Relaxed structures: In0.5Al0.5As0.8125P0.1875/InP on InP(001)

Each layer is strained to the substrate's lattice, and an alloy is one quasirandom cell.

A superlattice of the two layers (Al12As19In36P29), relaxed in r2SCAN:
96
Lattice="8.3226 0 0 0 8.3226 0 0 0 34.9732" pbc="T T T"
Al 4.188 4.182 0.647
Al 8.303 4.172 0.633
Al 4.23 8.289 0.698
In 8.268 8.303 0.721
As 2.081 4.172 1.935
As 6.248 4.262 2.024
P 6.128 8.219 2.147
As 2.2 8.314 2.066
In 6.195 2.077 3.512
Al 6.251 6.251 3.514
In 2.131 2.123 3.554
In 2.074 6.203 3.585
P 8.194 6.244 4.903
As 8.313 2.071 5.026
As 4.291 6.132 5.02
As 4.176 2.178 5.177
Al 4.201 4.21 6.545
In 8.269 4.232 6.487
In 8.275 8.242 6.496
In 4.196 8.264 6.559
As 2.166 4.288 7.927
As 6.143 4.175 8.049
As 2.056 8.197 8.049
As 6.259 8.307 8.168
In 2.117 2.111 9.425
Al 6.219 2.113 9.429
Al 2.064 6.206 9.461
Al 6.26 6.204 9.461
P 8.316 6.124 10.711
As 8.215 2.19 10.827
As 4.171 6.242 10.824
As 4.285 2.073 10.953
Al 4.2 4.206 12.233
Al 8.287 4.241 12.174
In 8.253 8.245 12.176
Al 4.244 8.268 12.265
As 2.064 4.191 13.482
As 6.261 4.302 13.614
As 2.161 8.305 13.558
P 6.168 8.191 13.682
In 6.233 2.062 15.028
In 2.082 2.107 15.061
In 2.046 6.229 15.13
Al 6.27 6.277 15.116
As 4.262 6.236 16.546
P 8.21 6.256 16.52
As 4.166 2.096 16.617
As 8.31 2.078 16.6
In 8.285 4.226 18.087
In 4.17 8.306 18.142
In 8.299 8.267 18.104
In 4.182 4.189 18.163
P 2.054 4.191 19.569
P 6.256 4.176 19.629
P 2.064 8.3 19.579
P 6.246 8.316 19.618
In 2.064 2.087 21.032
In 6.252 2.081 21.08
In 2.074 6.243 21.084
In 6.242 6.249 21.103
P 0.009 2.083 22.548
P 4.146 2.084 22.523
P 0.003 6.244 22.566
P 4.153 6.243 22.558
In 0.003 0.007 24.027
In 4.156 0.011 24.017
In 0.002 4.159 24.029
In 4.157 4.155 24.021
P 2.081 0.003 25.497
P 6.241 0.004 25.493
P 2.082 4.161 25.502
P 6.24 4.16 25.498
In 2.079 2.078 26.971
In 6.246 2.079 26.974
In 2.08 6.246 26.971
In 6.245 6.245 26.973
P 4.16 2.071 28.437
P 4.159 6.25 28.443
P 0.004 2.079 28.451
P 0.005 6.243 28.456
In 0.008 0.004 29.933
In 4.159 0.003 29.927
In 0.014 4.157 29.93
In 4.154 4.156 29.893
P 2.087 0.012 31.419
P 6.243 0.004 31.397
P 2.104 4.147 31.402
P 6.226 4.154 31.361
In 6.228 6.224 32.836
In 2.112 2.084 32.916
In 6.223 2.096 32.856
In 2.107 6.235 32.864
P 8.3 2.163 34.331
P 8.317 6.152 34.291
P 4.199 2.066 34.429
P 4.18 6.248 34.371
